Relaxed structures from a DFT study of these cases:
- bis(tert-butylimido)bis(dimethylamido)molybdenum adsorbed on bare Mo(110)
- the reaction Mo(NtBu)2(NMe2)2 → Mo(NtBu)(NMe2)2* + NtBu* (Mo(NtBu)2(NMe2)2 = bis(tert-butylimido)bis(dimethylamido)molybdenum) on bare Mo(110)
- the reaction Mo(NtBu)2(NMe2)2 → Mo(NtBu)2(NMe2)* + NMe2* (Mo(NtBu)2(NMe2)2 = bis(tert-butylimido)bis(dimethylamido)molybdenum) on bare Mo(110)
- the reaction Mo(NtBu)2(NMe2)2 → C12H29MoN4* + H* (by C-H scission; Mo(NtBu)2(NMe2)2 = bis(tert-butylimido)bis(dimethylamido)molybdenum) on bare Mo(110)

They can include metastable forms and reference structures, such as a clean host or a free molecule. Learned potentials proposed many of the starting structures, and made any amorphous part.

A slab (C12H30Mo89N4), relaxed in r2SCAN+rVV10 with the first 44 atoms held:
135
Lattice="12.9631 0 0 -6.1003 11.8623 0 0 0 30" pbc="T T F"
Mo 6.482 0 6
Mo 9.15 0.539 6
Mo 11.819 1.078 6
Mo 1.525 1.618 6
Mo 4.194 2.157 6
Mo 6.863 2.696 6
Mo 9.532 3.235 6
Mo -0.762 3.774 6
Mo 1.906 4.314 6
Mo 4.575 4.853 6
Mo 7.244 5.392 6
Mo -3.05 5.931 6
Mo -0.381 6.47 6
Mo 2.288 7.01 6
Mo 4.956 7.549 6
Mo 7.625 8.088 6
Mo -2.669 8.627 6
Mo 0 9.166 6
Mo 2.669 9.706 6
Mo 5.338 10.245 6
Mo -4.956 10.784 6
Mo -2.288 11.323 6
Mo 0 0 8.223
Mo 2.669 0.539 8.223
Mo 5.338 1.078 8.223
Mo 8.007 1.618 8.223
Mo 10.676 2.157 8.223
Mo 0.381 2.696 8.223
Mo 3.05 3.235 8.223
Mo 5.719 3.774 8.223
Mo 8.388 4.314 8.223
Mo -1.906 4.853 8.223
Mo 0.763 5.392 8.223
Mo 3.431 5.931 8.223
Mo 6.1 6.47 8.223
Mo 8.769 7.01 8.223
Mo -1.525 7.549 8.223
Mo 1.144 8.088 8.223
Mo 3.813 8.627 8.223
Mo 6.482 9.166 8.223
Mo -3.813 9.706 8.223
Mo -1.144 10.245 8.223
Mo 1.525 10.784 8.223
Mo 4.194 11.323 8.223
Mo 9.154 0.545 10.446
Mo 11.819 1.075 10.449
Mo 6.866 2.673 10.433
Mo -0.763 3.773 10.449
Mo -3.041 5.934 10.449
Mo 4.963 7.545 10.445
Mo 7.628 8.089 10.429
Mo 2.683 9.699 10.436
Mo 5.345 10.254 10.446
Mo -2.261 11.319 10.427
Mo 0.393 11.835 10.404
Mo 1.545 1.633 10.486
Mo 4.182 2.169 10.504
Mo 9.527 3.235 10.451
Mo 1.908 4.321 10.462
Mo 4.554 4.831 10.497
Mo 7.226 5.375 10.453
Mo -0.389 6.464 10.45
Mo 2.293 7.007 10.46
Mo -2.662 8.641 10.465
Mo -0.002 9.142 10.467
Mo -4.945 10.796 10.456
Mo 1.533 10.79 12.536
Mo 5.384 1.015 12.586
Mo 8.016 1.638 12.598
Mo 10.65 2.175 12.572
Mo 0.344 2.73 12.551
Mo 8.354 4.321 12.572
Mo -1.918 4.884 12.583
Mo 0.726 5.404 12.559
Mo 3.408 5.944 12.606
Mo 6.137 6.515 12.565
Mo 8.767 7.008 12.564
Mo 1.168 8.087 12.552
Mo 3.835 8.679 12.567
Mo 6.46 9.165 12.579
Mo -3.839 9.731 12.557
Mo 4.174 11.327 12.588
Mo 6.806 11.843 12.628
Mo 2.642 0.522 12.674
Mo 5.715 3.799 12.729
Mo -1.591 7.569 12.686
Mo -1.09 10.203 12.677
Mo 3.037 3.248 12.81
N 2.489 1.608 14.442
N -1.316 8.868 14.435
N 4.62 3.86 14.516
H -0.286 0.812 14.585
H 4.044 6.609 14.559
Mo 4.441 1.907 14.727
H 0.772 8.43 14.735
H -3.378 9.316 14.807
H 7.522 2.451 15.033
H 0.146 3.093 15.017
H 6.378 5.959 14.963
H -5.199 11.343 15.041
H 2.654 5.592 15.179
C 0.46 0.438 15.332
C -0.163 8.598 15.299
C -2.45 9.062 15.344
H 7.898 0.753 15.436
C 3.661 5.961 15.391
C 1.529 1.501 15.587
C 4.638 4.827 15.664
C 7.353 1.654 15.768
C 0.833 2.836 15.839
C 6.046 5.391 15.844
N 5.943 1.383 15.929
H 1.545 3.657 15.921
H -0.336 7.705 15.915
H -2.668 8.15 15.917
H 6.771 4.59 15.995
H 0.05 9.451 15.957
H -2.241 9.88 16.049
H 12.814 0.275 16.225
H 3.603 6.663 16.227
H 2.689 0.04 16.67
H 7.805 1.983 16.718
H 0.229 2.79 16.749
H 6.077 6.069 16.7
C 2.291 1.044 16.835
H 0.274 11.438 16.911
C 5.744 0.468 17.034
H 3.217 3.792 16.955
C 4.239 4.165 16.988
H 4.711 0.132 17.107
H 3.109 1.719 17.094
H 4.916 3.344 17.232
H 1.62 1 17.697
H 4.293 4.904 17.791
H 6.019 0.934 17.992

A slab (C12H30Mo89N4), relaxed in r2SCAN+rVV10 with the first 44 atoms held:
135
Lattice="12.9631 0 0 -6.1003 11.8623 0 0 0 30" pbc="T T F"
Mo 6.482 0 6
Mo 9.15 0.539 6
Mo 11.819 1.078 6
Mo 1.525 1.618 6
Mo 4.194 2.157 6
Mo 6.863 2.696 6
Mo 9.532 3.235 6
Mo -0.762 3.774 6
Mo 1.906 4.314 6
Mo 4.575 4.853 6
Mo 7.244 5.392 6
Mo -3.05 5.931 6
Mo -0.381 6.47 6
Mo 2.288 7.01 6
Mo 4.956 7.549 6
Mo 7.625 8.088 6
Mo -2.669 8.627 6
Mo 0 9.166 6
Mo 2.669 9.706 6
Mo 5.338 10.245 6
Mo -4.956 10.784 6
Mo -2.288 11.323 6
Mo 0 0 8.223
Mo 2.669 0.539 8.223
Mo 5.338 1.078 8.223
Mo 8.007 1.618 8.223
Mo 10.676 2.157 8.223
Mo 0.381 2.696 8.223
Mo 3.05 3.235 8.223
Mo 5.719 3.774 8.223
Mo 8.388 4.314 8.223
Mo -1.906 4.853 8.223
Mo 0.763 5.392 8.223
Mo 3.431 5.931 8.223
Mo 6.1 6.47 8.223
Mo 8.769 7.01 8.223
Mo -1.525 7.549 8.223
Mo 1.144 8.088 8.223
Mo 3.813 8.627 8.223
Mo 6.482 9.166 8.223
Mo -3.813 9.706 8.223
Mo -1.144 10.245 8.223
Mo 1.525 10.784 8.223
Mo 4.194 11.323 8.223
Mo 11.814 1.082 10.445
Mo 4.196 2.157 10.447
Mo 6.866 2.689 10.433
Mo -0.746 3.778 10.425
Mo 2.293 6.99 10.439
Mo 7.628 8.112 10.429
Mo 0.021 9.182 10.424
Mo 5.333 10.257 10.447
Mo -4.967 10.783 10.448
Mo -2.301 11.323 10.441
Mo 9.131 0.523 10.459
Mo 1.525 1.614 10.456
Mo 9.541 3.244 10.454
Mo 1.905 4.305 10.452
Mo 4.577 4.848 10.454
Mo 7.249 5.407 10.466
Mo -3.049 5.931 10.476
Mo -0.369 6.476 10.471
Mo 4.966 7.554 10.452
Mo -2.661 8.645 10.474
Mo 2.66 9.676 10.462
Mo 0.354 11.838 10.463
Mo 2.639 0.557 12.531
Mo 10.692 2.169 12.549
Mo 3.428 5.907 12.538
Mo 3.868 8.623 12.545
Mo 5.341 1.128 12.551
Mo 8.038 1.657 12.575
Mo 0.357 2.724 12.584
Mo 3.026 3.251 12.578
Mo 5.709 3.787 12.576
Mo 8.338 4.27 12.618
Mo 0.718 5.356 12.586
Mo 6.109 6.465 12.562
Mo -1.47 7.624 12.568
Mo 6.523 9.141 12.588
Mo -3.848 9.664 12.591
Mo 4.245 11.333 12.592
Mo -6.096 11.856 12.577
Mo -1.931 4.879 12.683
Mo 8.793 6.989 12.689
Mo 1.159 8.067 12.76
Mo -1.17 10.265 12.771
Mo 1.586 10.812 12.826
N 9.438 5.434 13.965
Mo 0.472 9.675 14.812
N 1.789 11.014 14.843
H 5.483 0.773 14.862
H 10.455 0.07 15.042
N 1.381 7.79 14.979
H 3.391 8.467 15.036
N -1.382 10.652 14.96
H 8.594 1.718 15.111
H 3.726 0.644 15.209
H 7.717 3.86 15.325
H 3.177 6.717 15.292
C 4.71 0.187 15.388
C 9.352 5.297 15.445
H 0.938 5.772 15.44
H -0.462 6.842 15.362
H 10.272 3.329 15.48
C 2.747 7.709 15.497
H -2.42 8.896 15.46
H -3.41 10.355 15.48
H -1.543 4.657 15.649
H 7.197 5.529 15.57
C 0.578 6.788 15.681
H 8.858 7.384 15.732
C -2.413 9.948 15.723
C 7.961 4.795 15.839
H 4.209 10.352 15.849
C 10.419 4.314 15.93
H -2.379 7.006 15.889
C 3.947 11.408 15.923
C 8.234 1.249 16.039
C 2.437 11.617 16.01
H 7.165 1.445 16.132
C -3.385 6.65 16.107
H 4.931 0.283 16.463
H 2.773 7.864 16.587
H 0.638 6.923 16.773
H -2.252 10.059 16.807
H 4.449 11.835 16.796
H 8.753 1.734 16.87
H 7.916 4.616 16.917
H 10.381 4.211 17.019
H 9.47 6.572 17.192
H 2.122 9.88 17.287
C 1.882 10.947 17.274
H 0.793 11.07 17.327
H 2.305 11.394 18.177

A slab (C12H30Mo89N4), relaxed in r2SCAN+rVV10 with the first 44 atoms held:
135
Lattice="12.9631 0 0 -6.1003 11.8623 0 0 0 30" pbc="T T F"
Mo 6.482 0 6
Mo 9.15 0.539 6
Mo 11.819 1.078 6
Mo 1.525 1.618 6
Mo 4.194 2.157 6
Mo 6.863 2.696 6
Mo 9.532 3.235 6
Mo -0.762 3.774 6
Mo 1.906 4.314 6
Mo 4.575 4.853 6
Mo 7.244 5.392 6
Mo -3.05 5.931 6
Mo -0.381 6.47 6
Mo 2.288 7.01 6
Mo 4.956 7.549 6
Mo 7.625 8.088 6
Mo -2.669 8.627 6
Mo 0 9.166 6
Mo 2.669 9.706 6
Mo 5.338 10.245 6
Mo -4.956 10.784 6
Mo -2.288 11.323 6
Mo 0 0 8.223
Mo 2.669 0.539 8.223
Mo 5.338 1.078 8.223
Mo 8.007 1.618 8.223
Mo 10.676 2.157 8.223
Mo 0.381 2.696 8.223
Mo 3.05 3.235 8.223
Mo 5.719 3.774 8.223
Mo 8.388 4.314 8.223
Mo -1.906 4.853 8.223
Mo 0.763 5.392 8.223
Mo 3.431 5.931 8.223
Mo 6.1 6.47 8.223
Mo 8.769 7.01 8.223
Mo -1.525 7.549 8.223
Mo 1.144 8.088 8.223
Mo 3.813 8.627 8.223
Mo 6.482 9.166 8.223
Mo -3.813 9.706 8.223
Mo -1.144 10.245 8.223
Mo 1.525 10.784 8.223
Mo 4.194 11.323 8.223
Mo 1.489 1.631 10.442
Mo 4.188 2.158 10.449
Mo 6.877 2.696 10.442
Mo 1.907 4.304 10.45
Mo 4.599 4.847 10.449
Mo 7.261 5.407 10.448
Mo 2.315 6.996 10.426
Mo 4.972 7.553 10.443
Mo 7.635 8.085 10.444
Mo -2.323 11.352 10.414
Mo 0.357 11.846 10.45
Mo 9.116 0.509 10.486
Mo 11.814 1.071 10.452
Mo 9.537 3.234 10.453
Mo -0.77 3.78 10.457
Mo -3.015 5.96 10.484
Mo -0.348 6.482 10.453
Mo -2.661 8.653 10.458
Mo -0.013 9.17 10.452
Mo 2.65 9.671 10.459
Mo 5.321 10.241 10.457
Mo -4.972 10.785 10.459
Mo 3.483 5.898 12.496
Mo 12.954 0.004 12.583
Mo 2.645 0.555 12.566
Mo 5.376 1.12 12.558
Mo 8.005 1.613 12.615
Mo 10.695 2.166 12.607
Mo 0.376 2.684 12.586
Mo 3.065 3.242 12.558
Mo 5.731 3.753 12.582
Mo 8.401 4.298 12.608
Mo -1.883 4.851 12.592
Mo 0.768 5.351 12.57
Mo 6.142 6.462 12.572
Mo 8.782 6.979 12.622
Mo 3.852 8.645 12.608
Mo 6.472 9.154 12.587
Mo -3.887 9.655 12.559
Mo 4.175 11.326 12.591
Mo 1.187 8.055 12.659
Mo -1.277 10.299 12.678
Mo -1.467 7.569 12.92
Mo 1.474 10.768 12.934
H 9.084 2.764 13.723
C 4.329 0.082 14.295
H 3.346 0.543 14.6
H 5.102 0.755 14.734
H 3.703 7.482 14.717
Mo -0.065 9.178 14.725
N 1.6 7.758 14.802
N -1.718 10.588 14.777
H 0.496 5.962 14.885
N -1.421 7.599 14.882
H 3.138 9.196 14.902
N 1.28 10.695 14.887
H -1.864 4.919 15.027
H 2.275 5.761 15.024
H 9.071 6.272 14.991
H -3.816 10.578 15.129
C 2.945 8.157 15.187
C 1.416 6.399 15.295
H 9.613 0.307 15.399
H 7.295 1.448 15.491
C -2.869 10.31 15.632
H -4.024 7.891 15.706
C 9.362 6.899 15.853
H -2.892 9.263 15.884
C -1.7 5.378 16.014
C -2.068 6.871 15.993
H 3.762 10.592 16.167
C 1.685 11.3 16.165
C 3.199 11.523 16.226
H -0.669 5.192 16.307
H 3.129 8.068 16.268
C 7.105 0.799 16.352
H 1.327 6.366 16.392
H 6.027 0.684 16.472
H -2.807 10.906 16.552
H -2.351 4.851 16.715
H 8.89 6.449 16.73
H 9.567 0.156 17.163
H 7.496 1.292 17.245
H 1.719 9.401 17.246
H 0.137 10.224 17.247
C -1.622 7.473 17.335
C 1.225 10.373 17.299
H -0.531 7.453 17.405
H -1.953 8.505 17.457
H -2.021 6.894 18.171
H 1.439 10.808 18.278

A slab (C12H30Mo89N4), relaxed in r2SCAN+rVV10 with the first 44 atoms held:
135
Lattice="12.9631 0 0 -6.1003 11.8623 0 0 0 30" pbc="T T F"
Mo 6.482 0 6
Mo 9.15 0.539 6
Mo 11.819 1.078 6
Mo 1.525 1.618 6
Mo 4.194 2.157 6
Mo 6.863 2.696 6
Mo 9.532 3.235 6
Mo -0.762 3.774 6
Mo 1.906 4.314 6
Mo 4.575 4.853 6
Mo 7.244 5.392 6
Mo -3.05 5.931 6
Mo -0.381 6.47 6
Mo 2.288 7.01 6
Mo 4.956 7.549 6
Mo 7.625 8.088 6
Mo -2.669 8.627 6
Mo 0 9.166 6
Mo 2.669 9.706 6
Mo 5.338 10.245 6
Mo -4.956 10.784 6
Mo -2.288 11.323 6
Mo 0 0 8.223
Mo 2.669 0.539 8.223
Mo 5.338 1.078 8.223
Mo 8.007 1.618 8.223
Mo 10.676 2.157 8.223
Mo 0.381 2.696 8.223
Mo 3.05 3.235 8.223
Mo 5.719 3.774 8.223
Mo 8.388 4.314 8.223
Mo -1.906 4.853 8.223
Mo 0.763 5.392 8.223
Mo 3.431 5.931 8.223
Mo 6.1 6.47 8.223
Mo 8.769 7.01 8.223
Mo -1.525 7.549 8.223
Mo 1.144 8.088 8.223
Mo 3.813 8.627 8.223
Mo 6.482 9.166 8.223
Mo -3.813 9.706 8.223
Mo -1.144 10.245 8.223
Mo 1.525 10.784 8.223
Mo 4.194 11.323 8.223
Mo 6.478 0.003 10.437
Mo 4.2 2.157 10.442
Mo 9.539 3.223 10.443
Mo -0.387 6.475 10.445
Mo 4.934 7.551 10.414
Mo 7.611 8.099 10.444
Mo -0.006 9.159 10.435
Mo -4.952 10.794 10.443
Mo -2.291 11.32 10.444
Mo 9.149 0.547 10.455
Mo 11.82 1.068 10.456
Mo 1.526 1.629 10.45
Mo 6.882 2.717 10.476
Mo -0.768 3.776 10.462
Mo 1.906 4.32 10.453
Mo 4.587 4.854 10.458
Mo 7.263 5.415 10.457
Mo 9.896 5.904 10.465
Mo 2.3 7.012 10.457
Mo -2.691 8.609 10.472
Mo 2.67 9.714 10.464
Mo 5.322 10.235 10.47
Mo -1.892 4.876 12.545
Mo 6.5 9.147 12.522
Mo 0.032 0.014 12.567
Mo 2.671 0.564 12.579
Mo 5.321 1.091 12.579
Mo 7.975 1.575 12.57
Mo 10.683 2.122 12.593
Mo 0.398 2.704 12.581
Mo 3.047 3.233 12.587
Mo 5.696 3.777 12.586
Mo 0.778 5.386 12.593
Mo 3.441 5.959 12.59
Mo 6.112 6.429 12.608
Mo -1.498 7.554 12.596
Mo 1.131 8.067 12.57
Mo -3.779 9.739 12.614
Mo -1.135 10.257 12.561
Mo 1.485 10.771 12.56
Mo 4.238 11.282 12.644
Mo 3.781 8.63 12.682
Mo 8.423 4.232 12.823
Mo 8.753 7.064 12.829
N 4.01 9.993 14.413
H 10.198 1.77 14.715
N 8.426 3.997 14.799
N 8.687 7.149 14.842
H 6.052 9.45 14.783
H -3.03 9.636 14.751
H 1.921 10.374 14.761
Mo 7.445 5.67 14.858
H -1.591 7.741 15.034
H 7.82 1.397 15.143
H 11.01 3.332 15.181
C 5.189 9.921 15.285
C 2.868 10.214 15.306
C 10.313 2.553 15.501
H 5.363 3.45 15.454
H 4.002 4.58 15.49
H -4.68 9.71 15.482
C -3.651 9.381 15.636
H 5.51 10.915 15.625
C 8.943 3.126 15.865
C -3.578 7.88 15.912
H 2.693 9.34 15.949
H 3.032 11.094 15.94
C 4.943 4.302 15.997
N 5.868 5.412 16.032
H -2.031 6.352 16.042
C -2.116 7.437 15.954
C 7.954 1.977 16.069
H 4.339 6.862 16.076
H 4.973 9.305 16.167
H 10.758 2.023 16.348
H 6.976 2.353 16.37
H -3.219 9.961 16.456
C 5.253 6.578 16.626
H 5.936 7.428 16.597
H 8.318 1.292 16.839
H -1.584 7.909 16.784
H 4.693 3.971 17.016
H 9.807 4.706 17.074
C 9.075 3.903 17.178
C 8.722 7.621 17.27
H 7.733 8.08 17.305
H 8.111 4.332 17.459
H 8.617 6.553 17.466
H 4.984 6.393 17.675
H 9.406 3.24 17.98
H -3.643 8.057 18.073

A slab (C12H30Mo89N4), relaxed in r2SCAN+rVV10 with the first 44 atoms held:
135
Lattice="12.9631 0 0 -6.1003 11.8623 0 0 0 30" pbc="T T F"
Mo 6.482 0 6
Mo 9.15 0.539 6
Mo 11.819 1.078 6
Mo 1.525 1.618 6
Mo 4.194 2.157 6
Mo 6.863 2.696 6
Mo 9.532 3.235 6
Mo -0.762 3.774 6
Mo 1.906 4.314 6
Mo 4.575 4.853 6
Mo 7.244 5.392 6
Mo -3.05 5.931 6
Mo -0.381 6.47 6
Mo 2.288 7.01 6
Mo 4.956 7.549 6
Mo 7.625 8.088 6
Mo -2.669 8.627 6
Mo 0 9.166 6
Mo 2.669 9.706 6
Mo 5.338 10.245 6
Mo -4.956 10.784 6
Mo -2.288 11.323 6
Mo 0 0 8.223
Mo 2.669 0.539 8.223
Mo 5.338 1.078 8.223
Mo 8.007 1.618 8.223
Mo 10.676 2.157 8.223
Mo 0.381 2.696 8.223
Mo 3.05 3.235 8.223
Mo 5.719 3.774 8.223
Mo 8.388 4.314 8.223
Mo -1.906 4.853 8.223
Mo 0.763 5.392 8.223
Mo 3.431 5.931 8.223
Mo 6.1 6.47 8.223
Mo 8.769 7.01 8.223
Mo -1.525 7.549 8.223
Mo 1.144 8.088 8.223
Mo 3.813 8.627 8.223
Mo 6.482 9.166 8.223
Mo -3.813 9.706 8.223
Mo -1.144 10.245 8.223
Mo 1.525 10.784 8.223
Mo 4.194 11.323 8.223
Mo 4.197 2.17 10.449
Mo 9.532 3.235 10.45
Mo 1.903 4.301 10.449
Mo 2.312 6.989 10.422
Mo 4.971 7.555 10.439
Mo 0 9.166 10.426
Mo -4.971 10.778 10.439
Mo -2.312 11.344 10.422
Mo 9.118 0.509 10.487
Mo 11.804 1.071 10.451
Mo 1.505 1.623 10.451
Mo 6.871 2.689 10.458
Mo -0.771 3.781 10.458
Mo 4.596 4.847 10.451
Mo 7.26 5.399 10.451
Mo -3.018 5.961 10.487
Mo -0.352 6.481 10.459
Mo 7.637 8.09 10.451
Mo -2.655 8.658 10.457
Mo 2.654 9.675 10.457
Mo 5.326 10.243 10.451
Mo 0.352 11.851 10.459
Mo 2.619 0.58 12.486
Mo 3.482 5.89 12.486
Mo 12.926 0.005 12.574
Mo 5.362 1.126 12.588
Mo 8.02 1.627 12.607
Mo 10.675 2.167 12.589
Mo 0.36 2.694 12.587
Mo 3.05 3.235 12.567
Mo 5.74 3.776 12.587
Mo 8.388 4.304 12.588
Mo -1.92 4.844 12.608
Mo 0.738 5.345 12.587
Mo 6.137 6.466 12.574
Mo 8.772 6.998 12.603
Mo 1.191 8.041 12.646
Mo 3.861 8.649 12.579
Mo 6.482 9.166 12.583
Mo -3.861 9.683 12.579
Mo -1.19 10.292 12.646
Mo 4.192 11.335 12.603
Mo -1.491 7.591 12.935
Mo 1.491 10.742 12.934
Mo 0.001 9.167 14.732
H 5.726 0.533 14.81
H 0.376 5.939 14.81
N 1.588 7.663 14.776
H 3.247 8.966 14.821
H -3.246 9.367 14.825
N -1.587 10.67 14.776
H 3.95 0.845 14.908
H 2.151 5.625 14.906
H 3.653 7.21 14.916
N -1.414 7.67 14.899
N 1.416 10.663 14.899
H -3.652 11.122 14.918
C 4.769 0.17 15.216
H 8.29 1.41 15.2
H -2.207 5.064 15.197
C 1.333 6.3 15.216
H 8.97 6.853 15.221
C 2.934 7.99 15.223
C -2.932 10.342 15.225
H 3.991 11.502 15.214
C 7.885 0.957 16.116
C -1.789 5.512 16.11
C -2.009 7.033 16.095
C 3.539 11.127 16.143
C 2.012 11.299 16.094
H 6.842 1.243 16.217
H -0.747 5.22 16.198
C -3.535 7.213 16.152
H 4.844 0.254 16.311
H 1.259 6.215 16.311
H 3.007 8.065 16.319
H -3.845 8.24 16.32
H 3.857 10.1 16.296
H -3.002 10.27 16.322
H 8.432 1.395 16.954
H -2.329 5.074 16.953
H 9.02 6.606 16.963
H 3.948 11.727 16.959
H -0.29 7.5 17.344
C -1.372 7.664 17.339
C 1.383 10.661 17.338
H 0.301 10.82 17.347
H -1.559 8.743 17.359
H 1.575 9.584 17.355
H -1.78 7.237 18.258
H 1.792 11.088 18.257
